Relaxed structures: FeAlGe

Shear strain was applied to FeAlGe between [110] and [001]. The strain is the decrease of the right angle between them, in hundredths of a radian. Indices refer to the conventional cell of the ordered crystal (P4/nmm). Only the atoms relaxed in the strained cells.

FeAlGe (P4/nmm), relaxed in MS-PBEl (VASP):
{"group": "P4/nmm", "origin": 2, "cell": {"a": 3.935, "c": 5.463}, "sites": [["Al", "2c", 0.25, 0.25, 0.7249], ["Fe", "2a", 0.25, 0.75, 0], ["Ge", "2c", 0.25, 0.25, 0.2586]]}

FeAlGe (P4/nmm), +2.25% shear strain between [110] and [001], relaxed in r2SCAN (our DFT code):
{"group": "C2/m", "cell": {"a": 5.574, "b": 5.573, "c": 5.444, "beta": 91.29}, "sites": [["Al", "4i", 0.2445, 0.5, 0.7273], ["Fe", "4g", 0, 0.2492, 0], ["Ge", "4i", 0.2465, 0, 0.7408]]}

FeAlGe (P4/nmm), +2.25% shear strain between [110] and [001], relaxed in PBEsol (our DFT code):
{"group": "C2/m", "cell": {"a": 5.539, "b": 5.538, "c": 5.465, "beta": 91.29}, "sites": [["Al", "4i", 0.2441, 0.5, 0.7239], ["Fe", "4g", 0, 0.2491, 0], ["Ge", "4i", 0.246, 0, 0.7409]]}

FeAlGe (P4/nmm), +2.25% shear strain between [110] and [001], relaxed in MS-PBEl (VASP):
{"group": "C2/m", "cell": {"a": 5.567, "b": 5.566, "c": 5.462, "beta": 91.29}, "sites": [["Al", "4i", 0.2433, 0.5, 0.7252], ["Fe", "4g", 0, 0.2505, 0], ["Ge", "4i", 0.2408, 0, 0.7408]]}

FeAlGe (P4/nmm), +2.25% shear strain between [110] and [001], relaxed in HSE06 (our DFT code):
{"group": "C2/m", "cell": {"a": 5.569, "b": 5.568, "c": 5.402, "beta": 91.29}, "sites": [["Al", "4i", 0.2446, 0.5, 0.7299], ["Fe", "4g", 0, 0.2494, 0], ["Ge", "4i", 0.2461, 0, 0.7429]]}

FeAlGe (P4/nmm), +4.5% shear strain between [110] and [001], relaxed in r2SCAN (our DFT code):
{"group": "C2/m", "cell": {"a": 5.575, "b": 5.573, "c": 5.445, "beta": 92.58}, "sites": [["Al", "4i", 0.2391, 0.5, 0.7271], ["Fe", "4g", 0, 0.2484, 0], ["Ge", "4i", 0.243, 0, 0.7406]]}

FeAlGe (P4/nmm), +4.5% shear strain between [110] and [001], relaxed in PBEsol (our DFT code):
{"group": "C2/m", "cell": {"a": 5.54, "b": 5.538, "c": 5.466, "beta": 92.58}, "sites": [["Al", "4i", 0.2383, 0.5, 0.7236], ["Fe", "4g", 0, 0.2484, 0], ["Ge", "4i", 0.242, 0, 0.7407]]}

FeAlGe (P4/nmm), +4.5% shear strain between [110] and [001], relaxed in MS-PBEl (VASP):
{"group": "C2/m", "cell": {"a": 5.568, "b": 5.566, "c": 5.463, "beta": 92.58}, "sites": [["Al", "4i", 0.2382, 0.5, 0.7246], ["Fe", "4g", 0, 0.2493, 0], ["Ge", "4i", 0.2394, 0, 0.7413]]}

FeAlGe (P4/nmm), +4.5% shear strain between [110] and [001], relaxed in HSE06 (our DFT code):
{"group": "C2/m", "cell": {"a": 5.57, "b": 5.568, "c": 5.403, "beta": 92.58}, "sites": [["Al", "4i", 0.2395, 0.5, 0.7297], ["Fe", "4g", 0, 0.2489, 0], ["Ge", "4i", 0.2421, 0, 0.7429]]}

FeAlGe (P4/nmm), +6.75% shear strain between [110] and [001], relaxed in r2SCAN (our DFT code):
{"group": "C2/m", "cell": {"a": 5.577, "b": 5.573, "c": 5.446, "beta": 93.87}, "sites": [["Al", "4i", 0.2337, 0.5, 0.7267], ["Fe", "4g", 0, 0.2476, 0], ["Ge", "4i", 0.2395, 0, 0.7405]]}

FeAlGe (P4/nmm), +6.75% shear strain between [110] and [001], relaxed in PBEsol (our DFT code):
{"group": "C2/m", "cell": {"a": 5.541, "b": 5.538, "c": 5.468, "beta": 93.87}, "sites": [["Al", "4i", 0.2326, 0.5, 0.7232], ["Fe", "4g", 0, 0.2476, 0], ["Ge", "4i", 0.238, 0, 0.7405]]}

FeAlGe (P4/nmm), +6.75% shear strain between [110] and [001], relaxed in MS-PBEl (VASP):
{"group": "C2/m", "cell": {"a": 5.569, "b": 5.566, "c": 5.465, "beta": 93.87}, "sites": [["Al", "4i", 0.2335, 0.5, 0.7239], ["Fe", "4g", 0, 0.2478, 0], ["Ge", "4i", 0.2391, 0, 0.7415]]}

FeAlGe (P4/nmm), +6.75% shear strain between [110] and [001], relaxed in HSE06 (our DFT code):
{"group": "C2/m", "cell": {"a": 5.571, "b": 5.568, "c": 5.405, "beta": 93.87}, "sites": [["Al", "4i", 0.2343, 0.5, 0.7294], ["Fe", "4g", 0, 0.2483, 0], ["Ge", "4i", 0.2382, 0, 0.7427]]}

FeAlGe (P4/nmm), +6.75% shear strain between [110] and [001], relaxed in LDA (CP2K):
{"group": "C2/m", "cell": {"a": 5.487, "b": 5.484, "c": 5.403, "beta": 93.87}, "sites": [["Al", "4i", 0.2328, 0.5, 0.7238], ["Fe", "4g", 0, 0.2477, 0], ["Ge", "4i", 0.2383, 0, 0.7398]]}
